Relaxed surfaces of LaBi3Ni4O12 (P1)

Miller indices refer to the conventional cell with roughly a = 5.5 Å, b = 5.7 Å, c = 7.9 Å, alpha = 92.2°, beta = 90.8°, gamma = 91.3°. A slab's termination, or an adsorbate's site, needn't be the most stable one. Unless it was free, the lattice is the bulk crystal's, which may come from another functional.

A (010) slab (6 Bi, 2 La, 8 Ni and 24 O atoms), relaxed in r2SCAN+U with the first 17 atoms held:
40
Lattice="5.3775 0 0 0.028 7.7848 0 0 0 26.4436" pbc="T T F"
O 3.318 4.136 11.275
La 5.364 0.183 11.353
Ni 2.775 2.192 11.71
Ni 2.755 6.038 11.699
Bi 0.086 4.262 12.007
O 2.288 0.189 12.132
O 4.551 6.243 12.593
O 4.307 1.624 12.981
O 1.842 2.599 13.524
O 1.705 5.455 13.463
Bi 2.792 0.569 14.186
O 4.591 4.187 14.362
Ni 0.029 2.288 14.519
Ni 5.391 6.128 14.458
O 0.775 0.313 14.667
Bi 2.554 4.167 14.908
O 3.677 6.799 15.368
O 1.865 5.812 7.918
O 1.941 2.764 8.305
Bi 2.824 0.443 8.474
O 4.805 4.185 8.632
Ni 0.197 6.063 8.885
O 0.803 0.336 9.051
Ni 0.182 2.391 9.126
Bi 2.826 4.455 9.105
O 3.764 6.53 9.777
O 3.808 1.602 10.013
O 1.118 5.562 10.59
O 0.966 2.552 10.911
O 3.732 1.867 15.574
O 1.166 2.889 16.202
O 1.175 5.659 16.173
O 3.357 4.413 16.926
La 5.343 0.37 17.102
Ni 2.828 6.269 17.119
Ni 2.828 2.162 17.28
O 2.229 0.25 17.512
Bi 0.017 4.259 17.769
O 4.349 6.343 18.138
O 4.51 2.3 18.202

A (001) slab (6 Bi, 2 La, 8 Ni and 24 O atoms, net moment 1.8 μB), relaxed in r2SCAN+U with the first 16 atoms held:
40
Lattice="5.3775 0 0 -0.0391 5.6456 0 0 0 29.8547" pbc="T T F"
O 4.534 0.953 12.109
Ni 2.738 0.054 12.287
Ni -0.004 2.814 12.28
O 1.044 4.529 12.72
O 1.688 1.799 12.923
Bi 0.069 0.309 14.072
O 4.574 2.66 14.217
O 3.262 5.219 14.176
Bi 2.537 3.206 14.253
O 1.17 4.346 15.601
O 1.825 1.776 15.78
Ni 0.012 2.761 16.12
Ni 2.719 5.596 16.133
O 3.724 3.868 16.608
O 4.29 1.203 16.738
Bi 2.775 2.376 17.828
O 1.08 4.566 8.141
O 1.689 1.898 8.198
Ni 2.624 0.052 8.428
Ni 0.123 2.955 8.462
O 4.314 1.489 8.838
O 3.862 4.098 8.769
Bi 2.791 2.621 9.925
La 5.33 5.456 10.277
O 2.403 0.516 10.391
O 0.76 3.07 10.384
O 3.65 3.72 11.579
O 0.757 2.856 18.088
La 5.305 5.173 18.137
O 2.272 0.305 18.151
O 3.613 3.503 19.416
O 4.463 0.739 19.908
Ni -0.003 2.624 20.05
Ni 2.628 5.474 20.052
O 0.954 4.402 20.448
O 1.642 1.543 20.679
Bi 5.332 0.199 21.807
O 3.221 5.004 21.83
O 4.612 2.395 21.968
Bi 2.601 2.951 22.056

A (-112) slab (12 Bi, 4 La, 16 Ni and 48 O atoms, net moment 0.3 μB), relaxed in r2SCAN+U with the first 32 atoms held:
80
Lattice="7.7699 0 0 -0.5679 11.1267 0 0 0 25.938" pbc="T T F"
O 0.12 2.66 11.02
Bi 0.185 5.157 11.318
O -0.066 8.788 11.395
Ni 2.108 2.642 11.608
Ni 5.924 2.65 11.626
Bi 4.154 5.171 11.586
Ni 1.821 8.162 11.648
La 0.015 0.005 11.74
Ni 5.741 8.185 11.651
O 3.769 7.623 11.845
Bi 3.44 10.981 12.015
O 3.995 3.008 12.215
O 2.162 0.83 12.522
O 6.349 4.476 12.513
O 1.188 6.458 12.642
O 5.176 9.887 12.653
O 6.661 1.556 13.302
O 2.351 9.35 13.285
O 1.347 3.646 13.501
O 5.84 7.284 13.507
O 3.815 5.453 13.752
O 4.196 0.454 14.128
Bi 3.879 7.95 14.051
Ni 5.802 5.435 14.34
Bi 0.079 7.964 14.318
Ni 1.849 5.443 14.359
Ni 1.666 10.978 14.384
Ni 5.516 10.955 14.38
La 3.71 2.798 14.472
O -0.306 10.415 14.577
Bi -0.067 2.647 14.747
O -0.08 5.801 14.948
O 2.768 3.568 7.945
O 6.41 7.113 7.923
O 6.132 1.816 8.166
O 1.244 9.219 8.251
O 4.085 0.129 8.35
Bi 4.164 2.305 8.766
Bi 0.384 2.464 8.846
La 3.532 8.289 8.875
Ni 6.023 0.007 9.034
Ni 2.189 5.201 8.979
Ni 5.854 5.533 8.956
O 3.925 6.098 8.957
Ni 1.681 10.933 9.123
O 0.062 4.747 9.167
Bi -0.248 8.163 9.249
O 0.255 0.219 9.414
O 5.601 9.221 9.735
O 5.228 3.749 9.924
O 1.478 7.021 9.886
O 2.567 1.622 9.958
O 6.415 6.542 10.621
O 2.5 9.812 10.588
O 5.421 0.88 10.807
O 2.155 4.473 10.832
O 5.87 3.646 15.227
O 2.29 7.233 15.229
O 1.642 1.516 15.359
O 4.747 9.398 15.418
O 6.582 1.071 16.011
O 5.11 6.533 16.141
O 2.674 4.256 16.194
O 1.81 10.005 16.227
O -0.228 8.115 16.554
O 0.157 3.252 16.839
Bi -0.167 10.875 16.754
Ni 5.541 8.338 16.931
O 3.996 1.904 16.988
Ni 5.796 2.718 17.024
Ni 1.858 8.11 17
Ni 2.052 2.456 17.079
Bi 3.758 10.641 17.146
La 7.42 5.557 17.19
Bi 3.716 5.566 17.467
O 3.656 8.543 17.727
O 6.011 10.039 17.781
O 5.419 4.362 18.031
O 1.717 6.426 17.954
O 1.429 0.894 18.068

A (1-12) slab (12 Bi, 4 La, 16 Ni and 48 O atoms, net moment 2 μB), relaxed in r2SCAN+U with the first 32 atoms held:
80
Lattice="7.7699 0 0 0.193 10.9302 0 0 0 26.2268" pbc="T T F"
O 3.962 10.768 11.122
Bi 4.072 8.561 11.44
Bi 0.272 8.293 11.453
Ni 1.821 0.033 11.662
Ni 5.741 0.029 11.685
Bi 7.515 2.398 11.698
Ni 1.92 5.538 11.705
Ni 5.737 5.519 11.713
O 7.702 6.126 11.726
La 3.522 2.672 11.85
O 3.808 4.929 12.069
O 7.704 0.283 12.289
O 5.669 1.887 12.671
O 1.16 3.64 12.701
O 5.076 7.232 12.736
O 2.544 9.321 12.844
O 2.398 1.104 13.394
O 5.369 9.951 13.383
O 6.162 4.625 13.536
O 1.958 6.363 13.558
O 7.657 8.024 13.903
Bi 3.966 5.549 14.235
Bi 7.767 5.817 14.222
Ni 5.709 8.219 14.444
Ni 1.662 2.775 14.495
Ni 5.615 2.794 14.487
O 3.627 3.382 14.507
Ni 1.859 8.215 14.466
Bi 3.633 10.585 14.479
La 7.41 10.859 14.631
O 7.502 2.185 14.851
O 3.822 8.469 15.071
O 2.406 6.55 7.936
O 2.077 0.804 8.022
O 5.589 4.521 8.014
O 6.572 10.117 8.04
O 7.769 2.503 8.342
Bi 0.127 0.374 8.775
Bi 4.008 0.174 8.86
Bi 3.836 5.42 8.945
Ni 1.968 2.638 8.958
Ni 5.876 2.839 9.019
La 7.66 5.406 9.019
Ni 2.062 8.143 8.998
Ni 6.014 8.428 9.028
O 3.972 8.87 9.146
O 7.84 7.674 9.213
O 3.933 2.455 9.42
O 1.936 4.438 9.895
O 5.335 6.618 9.942
O 1.397 9.919 9.962
O 6.368 1.145 10.113
O 1.438 1.695 10.614
O 6.472 3.879 10.632
O 2.449 7.308 10.796
O 6.061 9.161 10.846
O 1.746 10.03 15.348
O 4.888 0.966 15.379
O 0.998 4.461 15.487
O 6.281 6.587 15.576
O 1.404 7.134 16.176
O 6.299 9.273 16.207
O 2.013 1.806 16.301
O 5.635 3.756 16.337
O 3.562 5.454 16.732
Bi 3.641 3.044 16.948
Bi 7.656 2.704 17.018
Ni 1.688 5.467 17.065
Ni 5.295 0.224 17.198
O 7.346 0.585 17.161
Ni 5.71 5.553 17.168
Ni 1.683 10.797 17.189
Bi 7.429 7.868 17.309
O 3.663 10.377 17.279
La 3.496 8.198 17.409
O 7.741 5.775 17.799
O 2.015 3.927 18.002
O 4.762 1.866 18.141
O 1.154 9.045 18.137
O 5.588 7.281 18.157

A (010) slab (12 Bi, 4 La, 16 Ni and 48 O atoms, net moment 0.4 μB), relaxed in r2SCAN+U with the first 30 atoms held:
80
Lattice="5.3775 0 0 0.0561 15.5696 0 0 0 26.9262" pbc="T T F"
Ni 2.775 2.192 11.71
Ni 2.755 6.038 11.699
Ni 2.803 9.977 11.71
Ni 2.783 13.823 11.699
Bi 0.086 4.262 12.007
Bi 0.114 12.047 12.007
O 2.288 0.189 12.132
O 2.316 7.973 12.132
O 4.551 6.243 12.593
O 4.579 14.028 12.593
O 4.307 1.624 12.981
O 4.335 9.409 12.981
O 1.842 2.599 13.524
O 1.705 5.455 13.463
O 1.87 10.383 13.524
O 1.733 13.24 13.463
Bi 2.792 0.569 14.186
Bi 2.82 8.354 14.186
O 4.591 4.187 14.362
O 4.619 11.972 14.362
Ni 0.029 2.288 14.519
Ni 5.391 6.128 14.458
Ni 0.057 10.073 14.519
Ni 5.419 13.913 14.458
O 0.775 0.313 14.667
O 0.803 8.098 14.667
Bi 2.554 4.167 14.908
Bi 2.582 11.952 14.908
O 3.677 6.799 15.368
O 3.705 14.584 15.368
O 1.896 2.385 7.881
O 1.862 13.558 7.884
Bi 2.741 0.364 8.291
O 1.956 10.537 8.288
Bi 2.894 8.325 8.488
O 4.952 4.161 8.597
O 4.798 11.982 8.575
Ni 0.256 2.302 8.948
Ni 0.191 13.83 8.88
O 0.757 0.242 9.006
Ni 0.073 5.996 9.049
O 0.863 7.949 8.978
Bi 2.897 3.933 9.121
Ni 0.199 10.224 9.094
Bi 2.83 12.245 9.117
O 3.693 6.624 9.724
O 3.728 1.805 9.803
O 3.777 14.323 9.799
O 3.859 9.466 9.975
O 1.149 13.335 10.57
O 1.056 5.646 10.677
O 1.019 2.566 10.775
O 1.002 10.336 10.874
O 3.361 11.903 11.219
La 5.314 0.242 11.285
O 3.39 4.09 11.304
La 5.373 8.002 11.327
O 3.75 1.864 15.587
O 3.744 9.655 15.577
O 1.162 2.905 16.205
O 1.072 5.65 16.171
O 1.19 10.678 16.202
O 1.209 13.471 16.189
O 3.333 4.312 16.868
O 3.388 12.243 16.929
La 0.029 0.399 17.106
La 5.32 8.073 17.117
Ni 2.883 14.098 17.123
Ni 2.904 2.291 17.317
Ni 2.647 6.075 17.35
Ni 2.82 9.857 17.284
O 2.288 0.327 17.513
O 2.204 7.981 17.56
Bi 0.039 4.348 17.668
Bi 5.409 12.018 17.753
O 4.41 14.184 18.12
O 4.659 2.472 18.249
O 4.321 6.172 18.175
O 4.52 10.043 18.161
O 1.582 5.021 18.75

A (11-2) slab (12 Bi, 4 La, 16 Ni and 48 O atoms, net moment 0.6 μB), relaxed in r2SCAN+U with the first 32 atoms held:
80
Lattice="7.8238 0 0 0.2302 10.8632 0 0 0 26.6158" pbc="T T F"
O 0.508 2.894 11.267
La 0.357 5.416 11.673
Ni 2.559 8.271 11.838
O 0.655 9.094 11.76
Ni 6.38 2.848 11.919
Ni 2.451 2.883 11.936
O 4.416 7.396 11.862
Ni 6.492 8.324 11.88
Bi 0.852 0.29 11.968
Bi 4.19 5.278 11.964
Bi 4.571 0.226 12.161
O 4.414 3.042 12.605
O 6.872 1.027 12.775
O 2.295 4.692 12.927
O 3.071 9.943 12.922
O 7.15 6.963 13.237
O 1.802 1.572 13.395
O 5.898 9.535 13.379
O 6.722 3.826 13.666
O 2.205 7.392 13.748
O 4.609 5.602 14.046
O 4.526 0.938 14.539
La 4.458 8.123 14.453
Ni 6.429 0.116 14.617
O 0.693 10.104 14.642
Ni 2.539 0.168 14.66
Bi 4.953 2.998 14.747
Ni 2.657 5.556 14.699
Ni 6.552 5.59 14.716
Bi 0.467 7.985 14.744
Bi 0.848 2.934 14.941
O 0.691 5.75 15.385
O 1.764 7.14 7.981
O 6.255 3.689 8.143
O 1.822 2.117 8.326
O 7.052 9.325 8.362
O 4.283 0.414 8.613
La 4.219 2.667 8.814
O 4.466 6.273 9.006
Bi 4.683 8.455 8.983
Ni 2.313 0.34 9.197
Bi 0.082 2.82 9.192
Ni 6.321 5.465 9.172
Ni 2.486 5.771 9.164
O 0.515 4.879 9.262
Bi 0.761 8.267 9.327
Ni 6.235 0.041 9.363
O 0.358 0.338 9.838
O 2.685 9.281 9.794
O 6.069 1.891 10.124
O 6.931 7.186 10.168
O 3.121 4.228 10.414
O 5.579 9.618 10.649
O 1.886 6.863 10.686
O 2.666 1.133 10.956
O 5.958 4.655 11.004
O 3.089 3.747 15.481
O 6.84 1.827 15.604
O 6.423 7.35 15.645
O 3.531 9.743 15.942
O 1.853 1.385 16.133
O 5.78 4.324 16.32
O 3.344 6.692 16.432
O 6.385 9.949 16.368
O 0.913 8.305 16.906
O 4.45 1.982 17.15
Ni 2.699 2.836 17.226
La 0.739 10.79 17.305
Ni 6.37 2.494 17.416
O 0.537 3.438 17.356
Ni 6.59 8.152 17.377
Ni 2.966 8.518 17.388
Bi 0.882 5.54 17.586
Bi 4.798 10.719 17.557
Bi 4.667 5.603 17.695
O 4.86 8.588 18.113
O 6.776 6.319 18.213
O 3.052 4.374 18.319
O 6.412 0.799 18.428
O 2.859 10.365 18.391
